Relaxed structures: Fm-3m Pt(111) on I4/mcm Ta2Ni(211)

11 cells of Pt(111) on 2 of Ta2Ni(211), with [1-21] along [1-1-1]; the film is strained by +4.1% and −0.1% in the plane and −2.5% along its normal. The learned potential PET-MAD placed the film on the substrate, for up to three pairs of terminations. DFT then relaxed up to 6 Å on each side of the interface, with the rest of the substrate held and the rest of the film rigid, and the same atoms of each slab alone.

The interface (Ni20Pt66Ta40), relaxed in r2SCAN+rVV10:
126
Lattice="4.9849 0 0 2.0389 15.3883 0 0 0 38.4" pbc="T T F"
Ni 5.364 3.027 7.071
Ni 3.891 10.721 7.071
Ni 4.176 1.19 8.031
Ni 2.703 8.884 8.031
Ta 1.608 4.68 8.44
Ta 5.12 12.374 8.44
Ta 1.678 1.68 8.705
Ta 3.92 6.703 8.711
Ta 5.19 9.374 8.705
Ta 2.446 14.397 8.711
Ta 4.011 3.592 9.073
Ni 1.419 7.125 9.099
Ta 2.538 11.286 9.073
Ni 4.931 14.819 9.099
Ni 5.281 5.39 10.418
Ni 3.808 13.084 10.418
Ta 4.204 1.193 10.625
Ta 2.731 8.887 10.625
Ta 1.626 3.16 10.978
Ta 5.138 10.854 10.978
Ta 2.769 5.834 11.065
Ta 6.28 13.528 11.065
Ta 1.651 0.107 11.374
Ta 5.163 7.801 11.374
Ni 4.111 3.633 11.618
Ni 2.638 11.327 11.618
Ni 2.927 1.881 12.791
Ni 1.454 9.575 12.791
Ta 5.377 5.411 13.009
Ta 3.904 13.105 13.009
Ta 2.792 7.398 13.321
Ta 6.295 15.087 13.346
Ta 0.434 2.319 13.47
Ta 3.942 10.023 13.463
Ta 2.828 4.307 13.771
Ta 6.333 12.013 13.765
Ni 1.764 0.142 14.008
Ni 5.284 7.835 13.985
Ni 4.112 6.099 15.184
Ni 2.611 13.794 15.219
Ta 3.067 1.94 15.441
Ta 1.563 9.627 15.413
Ta 5.452 3.913 15.746
Ta 3.936 11.602 15.736
Ta 1.628 6.559 15.807
Ta 5.094 14.27 15.86
Ta 0.519 0.86 16.195
Ta 4.018 8.548 16.153
Ni 2.956 4.351 16.38
Ni 6.402 12.032 16.388
Ni 1.835 2.644 17.668
Ni 5.248 10.269 17.686
Ta 4.227 6.16 17.766
Ta 2.641 13.838 17.819
Ta 1.636 8.049 18.067
Ta 3.102 0.402 18.154
Ta 4.328 3.137 18.239
Ta 2.736 10.769 18.188
Ta 5.064 12.712 18.431
Ta 1.727 5.073 18.473
Pt 0.674 0.905 18.973
Pt 4.041 8.512 18.98
Pt 3.755 4.849 20.175
Pt 5.707 6.692 20.197
Pt 1.257 3.297 20.27
Pt 1.619 9.267 20.336
Pt 4.332 10.878 20.275
Pt 1.803 11.994 20.299
Pt 3.691 13.884 20.332
Pt 6.151 14.582 20.289
Pt 3.512 1.841 20.39
Pt 2.107 5.141 22.388
Pt 4.918 0.903 22.508
Pt 4.685 3.697 22.51
Pt 4.569 6.479 22.541
Pt 2.209 7.877 22.494
Pt 4.737 9.263 22.491
Pt 2.244 2.359 22.633
Pt 2.259 10.685 22.598
Pt 4.65 12.172 22.585
Pt 2.12 13.503 22.63
Pt 4.538 14.992 22.584
Pt 3.243 0.983 24.802
Pt 0.657 2.367 24.795
Pt 3.135 3.792 24.768
Pt 5.596 5.138 24.753
Pt 3.027 6.531 24.764
Pt 5.526 7.911 24.762
Pt 3.043 9.302 24.771
Pt 5.497 10.715 24.762
Pt 2.971 12.124 24.819
Pt 5.407 13.551 24.801
Pt 2.855 14.972 24.786
Pt 1.615 0.973 26.971
Pt 4.066 2.372 26.971
Pt 1.532 3.77 26.971
Pt 3.984 5.17 26.971
Pt 1.45 6.568 26.971
Pt 3.901 7.967 26.971
Pt 1.367 9.366 26.971
Pt 3.819 10.765 26.971
Pt 6.27 12.164 26.971
Pt 3.736 13.563 26.971
Pt 6.187 14.962 26.971
Pt 4.953 0.989 29.16
Pt 2.419 2.388 29.16
Pt 4.87 3.787 29.16
Pt 2.337 5.186 29.16
Pt 4.788 6.585 29.16
Pt 2.254 7.984 29.16
Pt 4.705 9.383 29.16
Pt 2.172 10.782 29.16
Pt 4.623 12.181 29.16
Pt 2.089 13.58 29.16
Pt 4.54 14.979 29.16
Pt 3.306 1.004 31.39
Pt 0.773 2.403 31.39
Pt 3.224 3.802 31.39
Pt 0.69 5.201 31.39
Pt 3.141 6.6 31.39
Pt 5.593 7.999 31.39
Pt 3.059 9.398 31.39
Pt 5.51 10.797 31.39
Pt 2.977 12.196 31.39
Pt 5.428 13.595 31.39
Pt 2.894 14.994 31.39

The strained slab of Fm-3m Pt(111) alone (Pt66), relaxed in r2SCAN+rVV10:
66
Lattice="4.9849 0 0 2.0389 15.3883 0 0 0 25.6" pbc="T T F"
Pt 1.492 0.87 7.287
Pt 3.949 2.265 7.286
Pt 1.411 3.667 7.286
Pt 3.862 5.064 7.286
Pt 1.328 6.465 7.285
Pt 3.78 7.862 7.286
Pt 1.249 9.26 7.287
Pt 3.698 10.66 7.287
Pt 6.146 12.059 7.287
Pt 3.612 13.459 7.286
Pt 6.065 14.857 7.286
Pt 4.842 0.895 9.516
Pt 2.309 2.295 9.515
Pt 4.759 3.692 9.516
Pt 2.224 5.091 9.515
Pt 4.677 6.49 9.516
Pt 2.145 7.889 9.516
Pt 4.596 9.288 9.516
Pt 2.061 10.688 9.516
Pt 4.511 12.087 9.516
Pt 1.977 13.486 9.516
Pt 4.428 14.885 9.516
Pt 3.203 0.922 11.706
Pt 0.668 2.32 11.706
Pt 3.119 3.719 11.706
Pt 5.57 5.118 11.706
Pt 3.037 6.517 11.706
Pt 5.489 7.916 11.706
Pt 2.956 9.315 11.706
Pt 5.406 10.714 11.706
Pt 2.871 12.113 11.706
Pt 5.323 13.512 11.706
Pt 2.79 14.911 11.706
Pt 1.562 0.946 13.896
Pt 4.013 2.345 13.896
Pt 1.48 3.744 13.896
Pt 3.931 5.143 13.896
Pt 1.397 6.542 13.896
Pt 3.848 7.941 13.896
Pt 1.315 9.34 13.896
Pt 3.766 10.739 13.896
Pt 6.217 12.138 13.896
Pt 3.683 13.537 13.896
Pt 6.135 14.935 13.896
Pt 4.9 0.963 16.085
Pt 2.366 2.362 16.085
Pt 4.817 3.761 16.085
Pt 2.284 5.16 16.085
Pt 4.735 6.558 16.085
Pt 2.201 7.957 16.085
Pt 4.652 9.356 16.085
Pt 2.119 10.755 16.085
Pt 4.57 12.154 16.085
Pt 2.036 13.553 16.085
Pt 4.487 14.952 16.085
Pt 3.253 0.978 18.315
Pt 0.72 2.377 18.315
Pt 3.171 3.776 18.315
Pt 5.622 5.175 18.315
Pt 3.088 6.574 18.315
Pt 5.54 7.973 18.315
Pt 3.006 9.372 18.315
Pt 5.457 10.77 18.315
Pt 2.924 12.169 18.315
Pt 5.375 13.568 18.315
Pt 2.841 14.967 18.315

The interface (Ni20Pt66Ta40), relaxed in r2SCAN+rVV10:
126
Lattice="4.9849 0 0 2.0389 15.3883 0 0 0 38.4" pbc="T T F"
Ni 4.176 1.242 7.476
Ni 2.703 8.936 7.476
Ta 1.634 4.657 7.849
Ta 5.146 12.351 7.849
Ta 3.911 6.683 8.123
Ta 2.438 14.377 8.123
Ta 1.633 1.677 8.18
Ta 5.145 9.371 8.18
Ta 4.059 3.6 8.502
Ni 1.404 7.12 8.508
Ta 2.586 11.294 8.502
Ni 4.916 14.814 8.508
Ni 5.295 5.392 9.84
Ni 3.821 13.087 9.84
Ta 4.189 1.193 10.018
Ta 2.716 8.887 10.018
Ta 1.63 3.164 10.392
Ta 5.142 10.858 10.392
Ta 2.776 5.835 10.464
Ta 6.288 13.529 10.464
Ta 1.643 0.111 10.787
Ta 5.155 7.805 10.787
Ni 4.114 3.628 11.025
Ni 2.641 11.322 11.025
Ni 2.935 1.878 12.212
Ni 1.462 9.572 12.212
Ta 5.377 5.411 12.417
Ta 3.904 13.105 12.417
Ta 2.775 7.385 12.743
Ta 6.287 15.079 12.743
Ta 0.434 2.331 12.853
Ta 3.946 10.025 12.853
Ta 2.83 4.324 13.171
Ta 6.343 12.006 13.188
Ni 1.752 0.132 13.392
Ni 5.279 7.831 13.404
Ni 4.105 6.101 14.634
Ni 2.609 13.787 14.62
Ta 3.017 1.927 14.802
Ta 1.587 9.623 14.842
Ta 5.432 3.905 15.121
Ta 3.971 11.581 15.163
Ta 5.084 14.26 15.248
Ta 1.61 6.56 15.266
Ta 0.454 0.823 15.539
Ta 4.037 8.52 15.577
Ni 2.955 4.33 15.76
Ni 6.468 12.042 15.801
Ni 1.765 2.554 17.008
Ni 5.343 10.284 17.099
Ta 4.197 6.124 17.305
Ta 2.65 13.91 17.276
Ta 3.008 0.369 17.578
Ta 4.262 3.055 17.588
Ta 1.619 7.991 17.625
Ta 2.764 10.771 17.637
Ta 1.693 4.919 17.777
Ta 5.114 12.718 17.761
Ni 0.452 0.923 18.128
Ni 4.107 8.576 18.102
Pt 1.129 2.931 19.606
Pt 6.174 14.249 19.627
Pt 3.442 4.349 19.716
Pt 5.792 11.201 19.728
Pt 3.276 12.503 19.666
Pt 5.58 5.892 19.811
Pt 3.08 7.043 19.751
Pt 3.675 1.658 19.85
Pt 3.698 15.167 19.866
Pt 5.702 8.555 20.003
Pt 3.248 9.82 20.022
Pt 0.389 1.482 22.006
Pt 5.118 4.29 22.044
Pt 4.957 12.753 21.987
Pt 2.961 0.128 22.135
Pt 2.7 2.951 22.06
Pt 2.5 5.715 22.081
Pt 2.439 11.351 22.119
Pt 2.468 14.099 22.09
Pt 4.937 7.114 22.176
Pt 2.447 8.477 22.203
Pt 4.948 9.98 22.19
Pt 4.485 0.109 24.337
Pt 1.919 1.5 24.305
Pt 4.355 2.87 24.29
Pt 1.783 4.274 24.315
Pt 4.211 5.656 24.316
Pt 4.074 11.34 24.338
Pt 6.529 12.716 24.316
Pt 4.046 14.1 24.321
Pt 1.677 7.069 24.364
Pt 4.14 8.504 24.372
Pt 1.623 9.916 24.359
Pt 1.07 0.072 26.522
Pt 3.521 1.471 26.522
Pt 0.987 2.87 26.522
Pt 3.438 4.269 26.522
Pt 0.905 5.668 26.522
Pt 3.356 7.067 26.522
Pt 5.807 8.466 26.522
Pt 3.273 9.865 26.522
Pt 5.725 11.264 26.522
Pt 3.191 12.662 26.522
Pt 5.642 14.061 26.522
Pt 2.717 0.056 28.711
Pt 5.168 1.454 28.711
Pt 2.634 2.853 28.711
Pt 5.085 4.252 28.711
Pt 2.552 5.651 28.711
Pt 5.003 7.05 28.711
Pt 2.469 8.449 28.711
Pt 4.92 9.848 28.711
Pt 2.387 11.247 28.711
Pt 4.838 12.646 28.711
Pt 2.304 14.045 28.711
Pt 4.363 0.04 30.941
Pt 1.829 1.439 30.941
Pt 4.281 2.838 30.941
Pt 1.747 4.237 30.941
Pt 4.198 5.636 30.941
Pt 1.664 7.035 30.941
Pt 4.116 8.434 30.941
Pt 1.582 9.833 30.941
Pt 4.033 11.232 30.941
Pt 6.484 12.631 30.941
Pt 3.951 14.03 30.941

The interface (Ni20Pt66Ta40), relaxed in r2SCAN+rVV10:
126
Lattice="4.9849 0 0 2.0389 15.3883 0 0 0 38.4" pbc="T T F"
Ta 1.624 4.653 7.55
Ta 5.136 12.348 7.55
Ta 3.886 6.725 7.838
Ta 2.413 14.419 7.838
Ta 1.713 1.674 7.894
Ta 5.224 9.368 7.894
Ta 4.046 3.61 8.169
Ni 1.406 7.118 8.221
Ta 2.573 11.304 8.169
Ni 4.918 14.812 8.221
Ni 5.281 5.386 9.536
Ni 3.808 13.08 9.536
Ta 4.213 1.218 9.615
Ta 2.739 8.912 9.615
Ta 1.634 3.167 10.069
Ta 2.78 5.831 10.15
Ta 5.146 10.861 10.069
Ta 6.292 13.525 10.15
Ta 1.642 0.114 10.471
Ta 5.154 7.808 10.471
Ni 4.118 3.63 10.698
Ni 2.645 11.324 10.698
Ni 2.944 1.874 11.87
Ni 1.471 9.568 11.87
Ta 5.389 5.424 12.121
Ta 3.916 13.118 12.121
Ta 2.775 7.385 12.415
Ta 6.287 15.079 12.415
Ta 0.434 2.331 12.525
Ta 3.946 10.025 12.525
Ta 2.818 4.304 12.85
Ta 6.33 11.998 12.85
Ni 1.756 0.14 13.068
Ni 5.268 7.834 13.068
Ni 2.604 13.806 14.273
Ta 3.041 1.919 14.439
Ni 4.117 6.104 14.361
Ta 1.564 9.651 14.442
Ta 5.464 3.903 14.808
Ta 3.936 11.66 14.758
Ta 5.094 14.266 14.931
Ta 1.633 6.553 15.033
Ta 0.444 0.799 15.198
Ta 3.986 8.497 15.278
Ni 3.022 4.299 15.462
Ni 6.443 12.103 15.49
Ni 1.815 2.393 16.604
Ni 5.167 10.488 16.565
Ta 2.649 13.917 16.91
Ta 4.405 6.041 17.087
Ta 1.407 8.542 17.056
Ta 3.1 0.344 17.239
Ta 4.304 2.971 17.324
Ta 2.841 10.881 17.297
Ta 1.743 4.508 17.526
Ta 5.122 12.811 17.719
Ni 0.535 0.856 17.853
Ni 4.044 8.573 17.899
Ni 2.186 6.679 17.993
Pt 5.686 10.524 19.027
Pt 2.687 12.425 19.348
Ni 6.422 14.597 19.252
Pt 1.159 2.71 19.447
Pt 3.894 14.874 19.416
Pt 3.534 4.256 19.535
Pt 3.657 1.551 19.588
Pt 0.967 5.421 19.845
Pt 6.032 8.08 19.791
Pt 3.64 6.937 19.879
Pt 3.224 9.757 19.881
Pt 5.142 12.733 20.346
Pt 1.996 1.344 21.824
Pt 6.546 15.281 21.794
Pt 4.52 2.684 21.925
Pt 1.974 4.04 21.978
Pt 4.382 5.43 22.077
Pt 1.892 6.834 22.082
Pt 4.335 8.254 22.095
Pt 1.735 9.661 22.052
Pt 4.309 10.972 22.066
Pt 1.985 12.418 22.088
Pt 4.065 14.101 22.176
Pt 0.459 1.309 24.174
Pt 2.892 2.699 24.202
Pt 5.328 4.067 24.245
Pt 5.087 12.522 24.204
Pt 2.774 5.466 24.273
Pt 5.238 6.869 24.279
Pt 2.705 8.278 24.28
Pt 5.173 9.686 24.292
Pt 2.653 11.079 24.292
Pt 2.493 13.949 24.279
Pt 5.037 15.372 24.256
Pt 3.774 1.329 26.447
Pt 1.24 2.728 26.447
Pt 3.691 4.126 26.447
Pt 1.158 5.525 26.447
Pt 3.609 6.924 26.447
Pt 6.06 8.323 26.447
Pt 3.526 9.722 26.447
Pt 5.978 11.121 26.447
Pt 3.444 12.52 26.447
Pt 5.895 13.919 26.447
Pt 3.361 15.318 26.447
Pt 2.127 1.345 28.636
Pt 4.578 2.744 28.636
Pt 2.044 4.143 28.636
Pt 4.496 5.542 28.636
Pt 1.962 6.941 28.636
Pt 4.413 8.34 28.636
Pt 1.879 9.739 28.636
Pt 4.331 11.138 28.636
Pt 1.797 12.537 28.636
Pt 4.248 13.936 28.636
Pt 6.699 15.335 28.636
Pt 0.48 1.36 30.866
Pt 2.932 2.759 30.866
Pt 5.383 4.158 30.866
Pt 2.849 5.557 30.866
Pt 5.301 6.956 30.866
Pt 2.767 8.355 30.866
Pt 5.218 9.754 30.866
Pt 2.684 11.153 30.866
Pt 5.136 12.552 30.866
Pt 2.602 13.951 30.866
Pt 5.053 15.35 30.866
